Relaxed surfaces of TlAgGeZnS4 (I-4)

Miller indices refer to the conventional cell with roughly a = 6.5 Å, c = 8.5 Å. A slab's termination, or an adsorbate's site, needn't be the most stable one. Unless it was free, the lattice is the bulk crystal's, which may come from another functional.

A (101) slab (3 Ag, 3 Ge, 12 S, 3 Tl and 3 Zn atoms), relaxed in r2SCAN+rVV10 with the first 8 atoms held:
24
Lattice="6.2229 0 0 2.7824 5.5662 0 0 0 28.9556" pbc="T T F"
Tl 3.44 2.127 12.344
S 6.346 1.471 13.051
Ag 6.552 4.05 13.63
S 2.728 3.884 14.747
Ge 0.658 0.407 14.916
S 2.845 0.364 15.255
Zn 3.77 2.33 16.202
S 5.942 1.475 16.612
Tl 8.815 5.339 7.23
S 5.589 5.171 7.929
Ag 3.13 1.758 9.186
S 5.752 1.79 9.429
Ge 6.207 3.967 9.652
S 2.228 3.996 9.87
Zn 0.444 0.304 11.064
S 5.284 4.782 11.49
Tl 6.93 4.258 17.458
S 3.655 3.464 18.294
S 6.735 2.342 20.102
Ge 4.519 2.426 20.062
S 3.849 0.313 20.173
Ag 1.397 0.181 20.708
Zn 7.995 4.168 20.716
S 3.674 3.588 21.79

A (100) slab (4 Ag, 4 Ge, 16 S, 4 Tl and 4 Zn atoms), relaxed in r2SCAN+rVV10:
32
Lattice="6.5437 0 0 0 8.3221 0 0 0 27.0196" pbc="T T F"
S 1.499 2.895 7.34
S 5.096 5.176 7.333
Tl 0.033 0.181 8.248
Ge 0.176 4.186 8.465
Zn 3.635 5.632 8.978
Ag 3.249 2.704 9.075
S 1.422 5.741 9.547
S 5.507 3.049 10.046
S 4.646 7.15 10.467
S 1.779 1.032 10.677
Ag 0.074 6.253 11.824
Zn 6.506 1.948 11.857
Ge 3.284 8.226 11.853
Tl 3.181 4.132 11.989
S 4.6 1.217 13.059
S 2.146 6.924 13.251
S 1.126 2.763 13.769
S 5.215 5.378 13.961
Tl 0.091 8.293 15.03
Ag 3.198 2.092 15.196
Ge 6.532 4.064 15.166
Zn 3.309 6.109 15.163
S 1.493 5.193 16.343
S 5.169 2.989 16.553
S 4.308 7.21 16.973
S 1.85 1.58 17.473
Ag 0.023 6.865 17.944
Zn 6.18 1.471 18.042
Ge 3.096 0.025 18.555
Tl 3.239 4.342 18.771
S 4.72 1.015 19.687
S 1.773 7.056 19.68

A (101) slab (6 Ag, 6 Ge, 24 S, 6 Tl and 6 Zn atoms), relaxed in r2SCAN+rVV10 with the first 18 atoms held:
48
Lattice="6.5437 0 0 0 10.5867 0 0 0 29.8318" pbc="T T F"
Tl 3.272 1.249 12.344
Tl 0 6.542 12.344
S 4.458 4.416 13.051
S 1.186 9.709 13.051
Ag 0 2.884 13.63
Ag 3.272 8.177 13.63
S 5.142 0.93 14.747
S 1.87 6.224 14.747
Ge 3.272 4.52 14.916
Ge 0 9.813 14.916
S 2.086 2.682 15.255
S 5.357 7.976 15.255
Zn 3.272 0.862 16.202
Zn 0 6.155 16.202
S 4.674 4.757 16.612
S 1.402 10.05 16.612
Tl 0 2.497 17.488
Tl 3.272 7.791 17.488
Tl 6.522 0.46 7.288
S 1.453 3.209 8.026
S 4.785 8.558 8.06
Ag 3.192 1.904 9.177
Ag 6.422 7.041 9.152
S 5.075 4.83 9.438
S 1.851 10.173 9.551
Ge 0.11 3.301 9.72
Ge 3.398 8.551 9.72
S 5.47 1.397 10.026
S 2.165 6.739 10.12
Zn 3.281 4.809 10.894
Zn 6.543 10.041 10.947
S 1.343 3.612 11.568
S 4.603 8.907 11.586
S 4.386 0.346 18.237
S 1.083 5.677 18.247
Ag 3.255 4.314 18.716
Ag 0.049 9.548 18.788
Ge 3.319 0.472 20.171
S 2.023 2.34 20.195
Ge 0.033 5.852 20.193
S 5.292 7.666 20.264
S 5.227 4.096 20.516
S 1.923 9.42 20.64
Zn 6.345 2.068 20.653
Zn 3.08 7.437 20.75
S 4.921 0.668 21.697
S 1.702 5.885 21.672
Tl 3.283 3.369 22.685

A (301) slab (6 Ag, 6 Ge, 24 S, 6 Tl and 6 Zn atoms), relaxed in r2SCAN+rVV10 with the first 19 atoms held:
48
Lattice="6.5437 0 0 3.2718 12.9048 0 0 0 28.0796" pbc="T T F"
Tl 3.272 1.537 12.034
S 5.357 8.866 12.022
S 1.87 7.057 12.255
S 7.946 11.31 12.44
Ag 6.544 3.549 12.562
Ge 3.272 5.562 13.089
S 4.458 12.773 13.53
Zn 6.544 7.574 13.617
S 2.086 4.012 14.132
Tl 3.272 9.587 14.144
S 5.142 2.202 14.365
S 4.674 6.455 14.55
Ag 6.544 11.599 14.672
Ge 6.544 0.707 15.199
S 7.73 7.918 15.64
Zn 3.272 2.72 15.727
S 8.629 12.062 16.242
Tl 6.544 4.732 16.254
S 5.142 10.252 16.475
S 1.488 1.63 7.329
Tl 3.204 11.862 7.693
S 5.013 3.707 7.931
Ge 6.677 2.513 8.773
Ag 3.213 0.887 8.965
S 7.911 9.609 9.3
Zn 3.559 3.794 9.646
Tl 6.553 6.603 9.755
S 5.556 0.866 9.906
S 5.107 11.772 10.082
S 1.348 3.728 10.24
Ag 3.149 8.938 10.874
Ge 6.634 10.361 10.907
S 4.602 4.828 11.448
Zn 3.325 12.333 11.527
S 1.427 1.589 16.624
Ag 3.233 6.751 16.83
Ge 6.567 8.741 17.365
Zn 3.061 10.28 17.352
S 4.408 3.028 17.72
S 5.187 7.375 18.408
Tl 3.232 0.041 18.514
S 1.95 5.524 18.783
S 8.097 9.474 18.774
Ge 3.22 3.789 19.448
Zn 6.3 5.645 19.394
S 2.243 2.172 20.539
Ag 6.622 3.081 20.569
S 4.836 4.619 20.824

A (112) slab (4 Ag, 4 Ge, 16 S, 4 Tl and 4 Zn atoms), relaxed in r2SCAN+rVV10 with the first 12 atoms held:
32
Lattice="6.2229 0 0 0 9.2541 0 0 0 26.8441" pbc="T T F"
Ge 4.099 0 11.314
Ag 0.987 2.314 11.314
Tl 4.099 4.627 11.314
Zn 0.987 6.941 11.314
S 2.028 6.457 13.388
S 4.634 0.153 13.456
S 2.255 2.797 13.592
S 5.353 4.474 14.103
Tl 1.316 0 14.408
Zn 4.428 2.314 14.408
Ge 1.316 4.627 14.408
Ag 4.428 6.941 14.408
S 1.781 6.404 7.372
S 5.085 4.442 7.495
S 1.828 2.587 7.862
Tl 0.361 8.968 8.093
Ge 0.944 4.598 8.259
Zn 3.914 2.85 8.549
Ag 3.879 6.381 8.626
S 4.97 1.742 10.242
S 1.029 4.769 10.497
S 5.069 7.435 10.506
S 1.924 9.085 10.893
S 5.49 1.732 16.379
S 1.967 4.806 16.554
S 5.535 7.315 16.695
Zn 1.587 7.004 16.819
S 2.567 9.002 17.22
Ge 4.777 9.243 17.59
Tl 4.99 4.289 17.727
Ag 1.138 0.287 19.026
S 5.095 0.359 19.7
